Relaxed point defects in MgTbAlTe4 (Pnma)

Each is one defect in a periodic cell, named by the atoms that it adds and removes. Nearby atoms may have rearranged, and its site needn't be the most stable one. Unless it was free, the lattice is the bulk crystal's, which may come from another functional.

Al in place of one Te atom (Al9Mg8Tb8Te31, charge +1), relaxed in r2SCAN+rVV10:
56
Lattice="0 8.6323 -7.0152 0 8.6323 7.0152 14.938 0 0" pbc="T T T"
Te 2.451 8.525 -5.552
Te 9.906 8.754 -5.278
Te 6.406 10.823 -5.196
Te 6.285 6.477 -5.087
Al 1.094 10.433 -4.232
Tb 3.629 6.478 -3.62
Tb 11.378 10.86 -3.604
Mg 7.481 8.665 -3.544
Al 13.745 6.643 -2.871
Te 8.745 10.795 -1.985
Te 4.981 4.38 -1.803
Te 12.536 4.562 -1.81
Te 8.497 6.502 -1.825
Te 1.189 6.728 -1.755
Te 4.941 8.583 -1.808
Al 1.1 9.628 -1.785
Te 12.84 8.836 -1.693
Te 5.074 12.911 -1.676
Te 12.531 12.982 -1.688
Te 1.046 14.997 -1.692
Te 1.266 2.297 -1.527
Al 6.135 6.466 -0.665
Al 6.226 15.077 -0.649
Tb 11.037 6.662 -0.142
Tb 10.977 15.146 -0.074
Tb 3.93 2.137 0.049
Mg 14.913 4.319 0.089
Tb 3.815 10.686 0.1
Mg 14.784 13.145 0.24
Al 8.742 2.236 0.623
Mg 0.115 8.607 0.61
Al 8.695 10.828 0.598
Te 13.738 2.127 1.498
Te 13.627 6.418 1.572
Te 2.392 12.882 1.65
Te 13.597 15.301 1.578
Te 9.961 4.34 1.673
Te 9.906 8.774 1.746
Te 9.875 12.911 1.724
Te 6.353 10.773 1.798
Te 13.866 10.892 1.773
Te 2.346 4.036 1.897
Te 6.16 6.462 1.916
Te 2.542 8.72 2.054
Al 1.277 10.868 2.939
Mg 7.506 4.331 3.451
Mg 7.406 8.634 3.485
Tb 11.326 10.88 3.501
Mg 7.437 12.937 3.512
Tb 3.583 6.271 3.607
Al 13.659 6.422 4.153
Te 8.539 6.483 5.119
Te 8.698 10.8 5.058
Te 12.478 8.548 5.167
Te 5.021 8.493 5.251
Mg 14.919 8.661 6.848

Al in place of one Te atom (Al9Mg8Tb8Te31, charge +3), relaxed in r2SCAN+rVV10:
56
Lattice="0 8.6323 -7.0152 0 8.6323 7.0152 14.938 0 0" pbc="T T T"
Te 9.823 8.66 -5.373
Te 6.373 10.793 -5.218
Te 6.248 6.448 -5.062
Te 2.311 8.781 -5.099
Al 0.979 10.799 -4.003
Tb 11.174 10.787 -3.761
Mg 7.445 8.649 -3.557
Tb 3.654 6.539 -3.454
Mg 7.529 4.353 -3.439
Al 13.785 6.547 -2.866
Te 8.705 10.792 -1.973
Te 8.565 6.528 -1.859
Te 12.536 4.478 -1.836
Te 12.579 8.718 -1.828
Al 14.375 10.809 -1.776
Te 12.551 12.866 -1.838
Te 5.025 4.404 -1.7
Te 5.066 8.606 -1.744
Te 5.047 12.982 -1.75
Te 1.238 2.154 -1.622
Te 1.141 6.56 -1.641
Te 1.143 15.017 -1.649
Al 6.241 6.482 -0.624
Al 6.238 15.09 -0.624
Tb 10.997 6.495 -0.073
Tb 10.996 15.091 -0.077
Mg 0.038 4.294 -0.036
Tb 3.858 2.152 0.087
Tb 4.251 10.784 0.16
Mg 0.178 8.249 0.416
Mg 0.234 13.359 0.451
Al 8.672 2.166 0.552
Al 8.815 10.794 0.605
Te 14.085 10.813 1.349
Te 13.716 2.16 1.552
Te 9.828 4.292 1.649
Te 13.599 6.303 1.594
Te 13.595 15.28 1.589
Te 2.61 8.716 1.732
Te 9.99 8.716 1.732
Te 9.987 12.873 1.73
Te 2.65 12.852 1.759
Te 2.323 4.171 1.91
Te 6.53 10.792 1.937
Te 6.247 6.504 1.954
Al 1.414 10.786 2.818
Tb 11.462 10.797 3.41
Mg 7.438 4.299 3.46
Tb 3.652 6.422 3.551
Mg 7.534 8.598 3.578
Al 13.777 6.402 4.156
Te 8.841 10.794 5.005
Te 8.562 6.414 5.155
Te 12.543 8.48 5.18
Te 5.027 8.54 5.31
Mg 0.034 8.655 6.976

Al in place of one Te atom (Al9Mg8Tb8Te31, charge +5), relaxed in r2SCAN+rVV10:
56
Lattice="0 8.6323 -7.0152 0 8.6323 7.0152 14.938 0 0" pbc="T T T"
Te 9.939 8.742 -5.192
Te 6.397 10.807 -5.077
Te 6.062 6.534 -4.994
Al 0.921 11.346 -3.762
Mg 7.561 4.396 -3.529
Mg 7.492 8.629 -3.482
Tb 11.197 10.858 -3.356
Mg 7.598 12.99 -3.435
Tb 3.603 6.198 -3.208
Al 13.72 6.52 -2.846
Te 8.609 6.517 -1.888
Te 8.601 10.789 -1.858
Te 1.208 14.832 -1.858
Te 12.477 8.57 -1.783
Te 12.601 4.401 -1.731
Te 4.961 8.484 -1.724
Te 5.04 12.859 -1.676
Te 5.203 4.32 -1.611
Te 1.091 6.525 -1.58
Te 12.58 13.032 -1.628
Te 1.282 1.979 -1.436
Te 1.342 10.72 -1.377
Al 6.354 6.532 -0.616
Al 6.194 14.895 -0.515
Tb 4.209 2.113 -0.006
Tb 11.011 6.47 -0.045
Mg 14.705 8.667 0
Tb 11.025 15.151 0.04
Mg 14.276 0.268 0.215
Mg 14.783 4.559 0.165
Tb 4.075 10.67 0.21
Mg 14.887 12.848 0.223
Al 8.754 2.179 0.709
Al 8.73 10.804 0.702
Te 2.437 3.999 1.609
Te 13.6 6.595 1.636
Te 13.821 15.155 1.573
Te 10.025 8.764 1.746
Te 9.927 4.279 1.8
Te 13.773 10.75 1.78
Te 9.889 12.936 1.755
Te 13.75 2.406 1.868
Te 2.411 8.559 1.935
Te 2.474 12.773 1.855
Te 6.419 6.528 1.955
Te 6.444 10.784 2.002
Al 1.141 10.799 2.884
Tb 3.854 6.017 3.303
Mg 7.745 8.646 3.492
Tb 11.258 10.905 3.551
Al 13.644 6.468 4.184
Al 2.335 8.469 4.631
Te 12.441 8.561 5.217
Te 8.684 10.829 5.15
Te 8.491 6.532 5.304
Te 4.934 8.377 5.256

Al in place of one Te atom (Al9Mg8Tb8Te31, charge -1, atomic moments summing to 0.7 μB), relaxed in r2SCAN+rVV10:
56
Lattice="0 8.6323 -7.0152 0 8.6323 7.0152 14.938 0 0" pbc="T T T"
Te 2.406 8.681 -5.338
Te 9.894 8.685 -5.294
Te 6.378 10.79 -5.179
Te 6.203 6.488 -5.06
Al 1.149 10.759 -4.113
Tb 11.404 10.788 -3.619
Tb 3.559 6.569 -3.459
Mg 7.45 8.637 -3.495
Mg 7.455 12.938 -3.49
Al 13.712 6.528 -2.898
Te 8.749 10.785 -1.977
Te 5.014 4.401 -1.764
Te 12.496 4.437 -1.817
Te 8.541 6.463 -1.845
Te 12.539 8.608 -1.77
Te 12.537 12.963 -1.765
Te 1.091 6.514 -1.671
Te 5.023 8.587 -1.694
Te 5.028 12.993 -1.696
Te 1.086 15.057 -1.687
Al 1.261 10.764 -1.597
Te 1.239 2.152 -1.539
Al 6.205 6.468 -0.636
Al 6.205 15.109 -0.633
Tb 11.038 6.509 -0.087
Tb 11.046 15.07 -0.078
Mg 14.934 4.329 -0.029
Tb 3.88 2.156 0.05
Mg 0.086 8.672 0.088
Tb 3.731 10.792 0.089
Mg 0.113 12.879 0.056
Al 8.71 2.157 0.631
Al 8.687 10.786 0.609
Te 13.787 2.145 1.526
Te 13.675 6.478 1.533
Te 13.687 15.079 1.531
Te 2.405 4.235 1.71
Te 9.896 4.256 1.717
Te 9.894 8.711 1.729
Te 13.843 10.786 1.731
Te 9.884 12.866 1.726
Te 6.362 10.784 1.804
Te 2.438 8.685 1.88
Te 2.444 12.892 1.883
Te 6.216 6.459 1.952
Al 1.233 10.789 2.918
Tb 3.567 6.379 3.547
Mg 7.43 8.644 3.499
Tb 11.355 10.794 3.462
Mg 7.42 12.931 3.49
Al 13.701 6.416 4.118
Te 8.712 10.792 5.061
Te 8.542 6.478 5.176
Te 12.489 8.51 5.195
Te 5.015 8.543 5.253
Mg 14.919 8.6 6.975

Al in place of one Te atom (Al9Mg8Tb8Te31, charge -3), loosely relaxed in r2SCAN+rVV10:
56
Lattice="0 8.6323 -7.0152 0 8.6323 7.0152 14.938 0 0" pbc="T T T"
Al 2.634 8.304 -5.578
Te 9.887 8.71 -5.276
Te 6.343 10.761 -5.184
Te 6.254 6.437 -5.017
Al 1.548 10.187 -4.324
Tb 11.459 10.795 -3.642
Mg 7.43 8.643 -3.497
Mg 7.42 12.904 -3.494
Mg 7.357 4.269 -3.442
Tb 3.569 6.656 -3.429
Al 13.708 6.488 -2.902
Te 8.775 10.785 -1.966
Te 12.488 4.405 -1.782
Te 8.541 6.461 -1.828
Te 12.477 8.556 -1.786
Te 12.479 13.046 -1.788
Te 1.21 2.214 -1.666
Te 4.974 4.38 -1.708
Te 5.035 13.008 -1.713
Te 1.055 6.452 -1.634
Te 5.096 8.619 -1.643
Te 1.256 10.809 -1.625
Al 6.19 6.432 -0.624
Al 6.186 15.116 -0.592
Tb 11.015 6.47 -0.059
Mg 0.054 8.693 -0.065
Mg 0.07 12.986 -0.053
Tb 11.033 15.099 -0.034
Mg 0.219 0.116 0.09
Mg 0.052 4.311 0.067
Tb 3.745 10.832 0.073
Tb 3.684 2.053 0.167
Al 8.66 2.159 0.638
Al 8.67 10.788 0.621
Te 13.646 6.534 1.525
Te 13.663 15.146 1.533
Te 13.855 10.838 1.611
Te 13.904 2.196 1.716
Te 9.885 4.24 1.735
Te 9.885 8.713 1.736
Te 9.883 12.851 1.745
Te 2.437 13.017 1.743
Te 2.395 4.24 1.817
Te 2.411 8.676 1.77
Te 6.341 10.778 1.829
Te 6.234 6.455 1.974
Al 1.287 10.878 2.781
Tb 11.415 10.783 3.443
Tb 3.544 6.41 3.512
Mg 7.388 8.633 3.546
Al 13.675 6.496 4.108
Te 8.737 10.776 5.059
Te 8.529 6.462 5.203
Te 1.058 6.53 5.299
Te 5.002 8.537 5.278
Te 12.488 8.566 5.255

Al in place of one Te atom (Al9Mg8Tb8Te31, charge +2, atomic moments summing to 0.4 μB), loosely relaxed in r2SCAN+rVV10:
56
Lattice="0 8.6323 -7.0152 0 8.6323 7.0152 14.938 0 0" pbc="T T T"
Te 2.46 8.598 -5.464
Te 9.918 8.74 -5.279
Te 6.389 10.807 -5.182
Te 6.304 6.487 -5.113
Al 1.151 10.546 -4.221
Tb 3.664 6.467 -3.635
Tb 11.346 10.87 -3.601
Mg 7.509 4.368 -3.47
Mg 7.484 8.679 -3.54
Al 13.707 6.518 -2.881
Te 8.741 10.82 -1.969
Al 0.565 9.377 -1.937
Te 5.019 4.422 -1.788
Te 12.534 4.478 -1.754
Te 8.545 6.543 -1.84
Te 1.165 6.694 -1.76
Te 4.985 8.6 -1.826
Te 12.728 8.733 -1.732
Te 5.033 12.973 -1.733
Te 12.547 12.964 -1.682
Te 1.08 15.029 -1.696
Te 1.289 2.279 -1.574
Al 6.188 6.511 -0.669
Al 6.223 15.108 -0.675
Tb 10.994 6.538 -0.063
Tb 10.986 15.135 -0.076
Tb 3.943 2.176 0.027
Mg 14.909 4.254 0.104
Tb 4.104 10.738 0.143
Mg 14.815 13.187 0.213
Al 8.714 2.194 0.633
Al 8.772 10.842 0.604
Mg 14.782 8.6 0.679
Te 13.767 2.106 1.568
Te 13.594 6.327 1.61
Te 2.451 12.869 1.594
Te 13.603 15.286 1.579
Te 9.893 4.314 1.705
Te 9.938 8.759 1.737
Te 2.467 8.743 1.814
Te 13.852 10.962 1.764
Te 9.92 12.92 1.754
Te 2.377 4.095 1.896
Te 6.187 6.495 1.909
Te 6.457 10.813 1.874
Al 1.296 10.872 2.882
Mg 7.457 4.332 3.47
Mg 7.467 8.618 3.515
Tb 11.321 10.839 3.522
Tb 3.587 6.407 3.555
Al 13.672 6.419 4.19
Te 8.548 6.472 5.128
Te 8.7 10.811 5.072
Te 5.023 8.549 5.236
Te 12.514 8.552 5.206
Mg 0.024 8.664 6.882

Al in place of one Te atom (Al9Mg8Tb8Te31, charge +4, atomic moments summing to 0.5 μB), relaxed in r2SCAN+rVV10:
56
Lattice="0 8.6323 -7.0152 0 8.6323 7.0152 14.938 0 0" pbc="T T T"
Mg 14.214 8.953 -6.669
Te 9.92 8.704 -5.212
Te 6.403 10.789 -5.068
Te 6.062 6.52 -5.004
Mg 7.469 8.621 -3.465
Al 0.879 11.998 -3.508
Tb 11.234 10.817 -3.434
Mg 7.581 12.959 -3.421
Tb 3.632 6.248 -3.172
Al 13.732 6.487 -2.877
Te 1.09 14.51 -2.095
Te 8.61 6.491 -1.915
Te 8.641 10.772 -1.873
Te 12.488 8.536 -1.803
Te 12.611 4.371 -1.743
Te 4.993 8.508 -1.667
Te 5.019 12.936 -1.717
Te 8.526 15.131 -1.715
Te 5.219 4.323 -1.612
Te 1.083 6.483 -1.591
Te 12.479 12.959 -1.589
Te 1.268 1.844 -1.398
Te 1.387 10.594 -1.429
Al 6.374 6.533 -0.602
Al 6.199 14.959 -0.544
Tb 11.003 6.442 -0.077
Mg 14.729 8.66 0.002
Tb 4.154 2.171 0.051
Mg 0.02 12.752 0.137
Tb 11.028 15.107 0.063
Mg 14.789 4.555 0.187
Tb 4.026 10.78 0.184
Al 8.741 2.154 0.698
Al 8.726 10.771 0.69
Te 13.865 15.108 1.536
Te 2.483 4.137 1.588
Te 13.555 6.605 1.627
Te 10.028 8.736 1.741
Te 9.918 4.253 1.78
Te 13.782 10.756 1.787
Te 9.885 12.892 1.769
Te 2.384 8.635 1.85
Te 2.458 12.819 1.916
Te 13.858 2.493 1.983
Te 6.466 6.502 1.959
Te 6.435 10.754 1.971
Al 1.153 10.801 2.909
Tb 3.847 6.218 3.291
Mg 7.729 8.628 3.505
Tb 11.275 10.858 3.549
Mg 7.53 12.991 3.467
Al 13.515 6.386 4.173
Al 2.372 8.377 4.602
Te 8.701 10.812 5.14
Te 5.03 8.496 5.311
Te 12.451 8.534 5.256

Al in place of one Te atom (Al9Mg8Tb8Te31, charge -2, atomic moments summing to 0.4 μB), relaxed in r2SCAN+rVV10:
56
Lattice="0 8.6323 -7.0152 0 8.6323 7.0152 14.938 0 0" pbc="T T T"
Al 2.457 8.38 -5.31
Te 9.883 8.706 -5.276
Te 6.33 10.746 -5.164
Te 6.255 6.43 -5.038
Al 1.502 10.56 -4.303
Tb 11.44 10.792 -3.631
Mg 7.396 4.263 -3.458
Mg 7.432 8.634 -3.488
Mg 7.433 12.906 -3.494
Tb 3.622 6.427 -3.405
Al 13.697 6.483 -2.917
Te 8.762 10.781 -1.96
Te 12.487 4.406 -1.788
Te 8.531 6.452 -1.828
Te 12.475 8.551 -1.795
Te 12.474 13.048 -1.797
Te 1.228 2.241 -1.657
Te 1.064 6.486 -1.683
Te 5.055 8.529 -1.684
Te 5.035 13.005 -1.735
Te 5.028 4.279 -1.639
Te 1.262 10.841 -1.623
Al 6.196 6.394 -0.604
Al 6.196 15.099 -0.611
Tb 11.012 6.47 -0.056
Mg 0.035 8.695 -0.08
Mg 0.031 12.985 -0.065
Mg 0.207 0.128 -0.005
Mg 0.012 4.342 0.022
Tb 3.82 10.78 0.025
Tb 11.044 15.112 -0.037
Tb 3.637 1.965 0.251
Al 8.646 2.148 0.64
Al 8.693 10.792 0.625
Te 13.652 6.535 1.516
Te 13.701 15.159 1.521
Te 13.844 10.834 1.606
Te 13.903 2.215 1.699
Te 9.869 4.234 1.727
Te 2.407 4.345 1.733
Te 9.896 8.708 1.738
Te 2.451 12.939 1.695
Te 9.904 12.858 1.748
Te 2.405 8.703 1.765
Te 6.357 10.772 1.821
Te 6.24 6.465 1.986
Al 1.257 10.863 2.794
Tb 11.411 10.777 3.45
Tb 3.562 6.451 3.53
Mg 7.423 8.639 3.55
Al 13.686 6.489 4.099
Te 8.748 10.772 5.064
Te 8.54 6.459 5.202
Te 1.069 6.509 5.285
Te 5.009 8.544 5.303
Te 12.524 8.571 5.261

Tb in place of one Mg atom (Al16Mg15Tb17Te64, charge +1), relaxed in r2SCAN+rVV10:
112
Lattice="0 -8.6323 -14.0305 0 8.6323 -14.0305 14.938 -8.6323 0" pbc="T T T"
Mg 7.47 -4.311 -24.564
Tb 11.311 -6.463 -24.548
Tb 3.582 -2.217 -24.47
Te 8.695 -6.473 -22.975
Te 8.552 -2.162 -22.894
Te 12.509 -8.696 -22.813
Te 5.058 -4.263 -22.768
Te 12.499 -4.24 -22.804
Te 5.025 -0.081 -22.788
Te 1.083 -2.148 -22.712
Te 1.264 2.155 -22.596
Al 6.232 -2.155 -21.674
Tb 11.015 -2.157 -21.095
Mg 14.934 -8.633 -21.03
Tb 3.908 -6.488 -20.992
Al 8.703 -6.473 -20.394
Te 13.67 -10.794 -19.488
Te 13.857 -6.468 -19.374
Te 9.901 -8.558 -19.299
Te 2.443 -4.371 -19.303
Te 9.909 -4.392 -19.298
Te 2.436 0.077 -19.284
Te 6.377 -6.478 -19.189
Te 6.21 -2.154 -19.097
Al 1.256 -6.458 -18.225
Al 1.247 2.158 -18.17
Tb 11.379 -6.484 -17.59
Mg 7.472 -8.627 -17.528
Mg 7.472 -4.319 -17.546
Tb 3.566 -2.141 -17.497
Mg 7.468 0.006 -17.542
Al 13.694 -10.782 -16.909
Al 13.671 -2.212 -16.929
Te 8.738 -6.469 -15.978
Te 8.742 2.152 -15.974
Te 8.549 -10.791 -15.871
Te 8.547 -2.157 -15.881
Te 12.523 -12.876 -15.788
Te 5.024 -8.71 -15.77
Te 12.502 -8.703 -15.795
Te 12.496 -4.258 -15.77
Te 5.041 -4.23 -15.781
Te 5.04 -0.065 -15.77
Te 12.446 -0.104 -15.848
Te 5.029 4.388 -15.767
Te 1.1 6.368 -15.77
Te 1.086 -2.135 -15.706
Te 1.319 -6.379 -15.635
Te 1.273 2.141 -15.59
Al 6.224 -10.794 -14.662
Al 6.224 -2.147 -14.656
Tb 11.028 -10.786 -14.084
Tb 10.975 -2.181 -14.068
Tb 3.962 -6.45 -13.991
Mg 14.929 -4.386 -14.028
Mg 0.005 -4.244 -14.023
Mg -0.001 0.001 -14.029
Tb 3.909 2.155 -13.974
Al 8.712 -6.484 -13.402
Al 8.714 2.163 -13.396
Te 13.662 -10.771 -12.467
Te 13.62 -2.248 -12.425
Te 13.837 -15.001 -12.288
Te 9.908 -13.019 -12.292
Te 9.896 -8.566 -12.287
Te 13.849 -6.497 -12.349
Te 2.441 -4.374 -12.288
Te 9.895 -4.402 -12.278
Te 2.435 0.071 -12.263
Te 9.914 0.079 -12.288
Te 2.414 4.244 -12.269
Te 2.492 -8.527 -12.211
Te 6.39 -6.473 -12.177
Te 6.389 2.159 -12.188
Te 6.195 -10.782 -12.085
Te 6.199 -2.161 -12.081
Al 1.266 -6.42 -11.128
Al 1.243 2.149 -11.148
Tb 11.368 -6.49 -10.56
Mg 7.468 -8.637 -10.516
Mg 7.464 -4.311 -10.513
Tb 3.557 -2.147 -10.468
Mg 7.465 -0.003 -10.53
Al 13.688 -10.789 -9.887
Al 13.681 -2.172 -9.835
Te 8.724 -6.476 -8.961
Te 8.56 -2.152 -8.869
Te 12.5 -8.708 -8.772
Te 12.493 -4.258 -8.756
Te 5.028 -4.24 -8.76
Te 5.036 -0.072 -8.759
Te 1.078 -2.164 -8.683
Te 1.266 2.162 -8.57
Al 6.233 -2.158 -7.664
Tb 11.028 -2.142 -7.067
Tb 3.921 -6.474 -6.962
Mg -0.001 -4.316 -7.013
Mg 0.002 0.002 -7.027
Mg -0.001 4.317 -7.015
Al 8.704 -6.476 -6.384
Te 13.672 -10.787 -5.462
Te 9.911 -8.55 -5.27
Te 13.854 -6.482 -5.347
Te 2.436 -4.391 -5.253
Te 9.878 -4.368 -5.291
Te 6.385 -6.469 -5.164
Te 2.427 0.065 -5.246
Te 6.241 -2.157 -5.084
Tb 11.355 -6.414 -3.589
Mg 7.467 -4.32 -3.494
Tb 3.625 -2.167 -3.51
Tb 0.001 0.001 -0.001

Mg in place of one Tb atom (Al16Mg17Tb15Te64, charge -1), relaxed in r2SCAN+rVV10:
112
Lattice="0 -8.6323 -14.0305 0 8.6323 -14.0305 14.938 -8.6323 0" pbc="T T T"
Mg 0.007 -0.001 -28.052
Tb 11.404 -6.473 -24.588
Mg 7.478 -4.314 -24.549
Tb 3.598 -2.107 -24.473
Te 8.748 -6.475 -22.99
Te 8.552 -2.156 -22.882
Te 12.532 -8.7 -22.797
Te 5.048 -4.228 -22.786
Te 12.535 -4.249 -22.797
Te 1.096 -2.175 -22.716
Te 5.025 -0.024 -22.744
Te 1.388 2.158 -22.556
Al 6.208 -2.107 -21.683
Tb 11.036 -2.157 -21.097
Tb 3.915 -6.475 -21.007
Mg 0.005 -4.313 -21.04
Mg 0.089 0.024 -21.038
Al 8.715 -6.474 -20.41
Te 13.688 -10.772 -19.487
Te 13.894 -6.474 -19.35
Te 9.909 -8.557 -19.301
Te 2.44 -4.391 -19.273
Te 9.909 -4.391 -19.302
Te 2.525 0.126 -19.333
Te 6.388 -6.474 -19.202
Te 6.204 -2.17 -19.098
Al 1.25 -6.474 -18.168
Al 1.316 2.157 -18.18
Tb 11.401 -6.473 -17.594
Mg 7.431 0.032 -17.58
Mg 7.467 -8.637 -17.533
Mg 7.467 -4.312 -17.533
Tb 3.549 -2.1 -17.527
Al 13.7 -10.792 -16.907
Al 13.7 -2.156 -16.906
Te 8.743 -6.475 -15.977
Te 8.732 2.157 -15.986
Te 8.548 -10.816 -15.885
Te 8.548 -2.134 -15.884
Te 12.505 -12.877 -15.795
Te 5.022 -8.721 -15.784
Te 12.505 -8.708 -15.792
Te 5.022 -4.229 -15.784
Te 12.505 -4.239 -15.791
Te 5.033 -0.064 -15.754
Te 12.505 -0.071 -15.794
Te 5.031 4.38 -15.753
Te 1.088 -2.163 -15.699
Te 1.088 6.479 -15.698
Te 1.263 -6.474 -15.589
Te 1.272 2.158 -15.585
Al 6.222 -10.792 -14.666
Al 6.222 -2.156 -14.666
Tb 11.021 -10.787 -14.082
Tb 11.02 -2.16 -14.08
Tb 3.912 -6.475 -13.993
Mg 0.008 -4.316 -14.021
Mg 0.018 -0.001 -14.03
Tb 3.891 2.157 -13.959
Mg 0.018 4.316 -14.03
Al 8.707 -6.474 -13.398
Al 8.721 2.158 -13.403
Te 13.669 -10.789 -12.472
Te 13.668 -2.16 -12.471
Te 13.863 -6.475 -12.365
Te 13.885 -15.107 -12.338
Te 9.919 -13.028 -12.287
Te 2.438 -8.557 -12.264
Te 9.889 -8.563 -12.286
Te 2.438 -4.394 -12.264
Te 9.888 -4.384 -12.285
Te 9.92 0.08 -12.285
Te 6.378 -6.475 -12.199
Te 2.441 0.059 -12.241
Te 6.397 2.158 -12.187
Te 2.442 4.256 -12.241
Te 6.216 -10.792 -12.083
Te 6.215 -2.156 -12.084
Al 1.257 2.158 -11.156
Al 1.274 -6.475 -11.092
Tb 11.369 -6.473 -10.581
Mg 7.425 -8.622 -10.489
Mg 7.422 -4.327 -10.488
Mg 7.478 -0.003 -10.518
Tb 3.598 -2.212 -10.443
Al 13.71 -10.796 -9.89
Al 13.709 -2.152 -9.89
Te 8.739 -6.474 -8.96
Te 8.551 -2.162 -8.851
Te 12.509 -8.709 -8.791
Te 12.509 -4.239 -8.79
Te 5.047 -0.089 -8.757
Te 5.024 -4.294 -8.712
Te 1.096 -2.139 -8.685
Te 1.267 2.159 -8.572
Al 6.206 -2.21 -7.653
Tb 11.033 -2.159 -7.066
Mg 3.944 -6.481 -6.962
Mg 0.094 -4.338 -7.005
Mg 0.006 -0.002 -7.01
Al 8.661 -6.475 -6.374
Te 13.689 -10.808 -5.456
Te 9.903 -8.555 -5.283
Te 13.858 -6.474 -5.344
Te 2.528 -4.447 -5.302
Te 9.902 -4.394 -5.283
Te 6.336 -6.475 -5.219
Te 2.44 0.075 -5.242
Te 6.203 -2.147 -5.068
Tb 11.369 -6.474 -3.561
Mg 7.43 -4.349 -3.55
Tb 3.547 -2.219 -3.498
